Relaxed structures from a DFT study of gaseous TaCl4(OMe); name: tetrachloro(methoxo)tantalum

They can include metastable forms and fragments. An ion may have rearranged or come apart. Learned potentials proposed many of the starting structures.

The neutral form of TaCl4(OMe) (1 C, 4 Cl, 3 H, 1 O and 1 Ta atoms, singlet), relaxed in ωB97X-D3(BJ):
10
pbc="F F F"
Ta 0.22 0.601 1.169
Cl -0.812 2.167 -0.178
Cl -0.981 -0.796 2.515
Cl 0.265 2.24 2.831
Cl 2.492 0.404 1.246
C -0.253 -0.944 -1.579
O 0.08 -0.533 -0.278
H -0.731 -0.109 -2.099
H -0.939 -1.792 -1.523
H 0.658 -1.238 -2.104

The cation of TaCl4(OMe) (1 C, 4 Cl, 3 H, 1 O and 1 Ta atoms, charge +1, doublet), relaxed in ωB97X-D3(BJ):
10
pbc="F F F"
Ta 0.718 0.676 0.855
Cl 1.119 2.675 -0.072
Cl 1.71 -1.003 2.289
Cl -0.649 1.271 2.528
Cl 2.988 -0.004 0.348
C -1.238 -0.758 -1.25
O -0.295 -0.206 -0.307
H -1.327 -0.052 -2.075
H -2.186 -0.885 -0.73
H -0.838 -1.712 -1.586

The anion of TaCl4(OMe) (1 C, 4 Cl, 3 H, 1 O and 1 Ta atoms, charge -1, doublet), relaxed in ωB97X-D3(BJ):
10
pbc="F F F"
Ta 0.194 0.448 1.203
Cl 0.315 2.299 -0.377
Cl 0.079 -1.365 2.804
Cl -1.593 1.532 2.299
Cl 2.39 0.942 1.915
C -0.284 -0.771 -1.628
O -0.114 -0.698 -0.24
H -0.17 0.222 -2.071
H -1.282 -1.16 -1.854
H 0.464 -1.45 -2.052
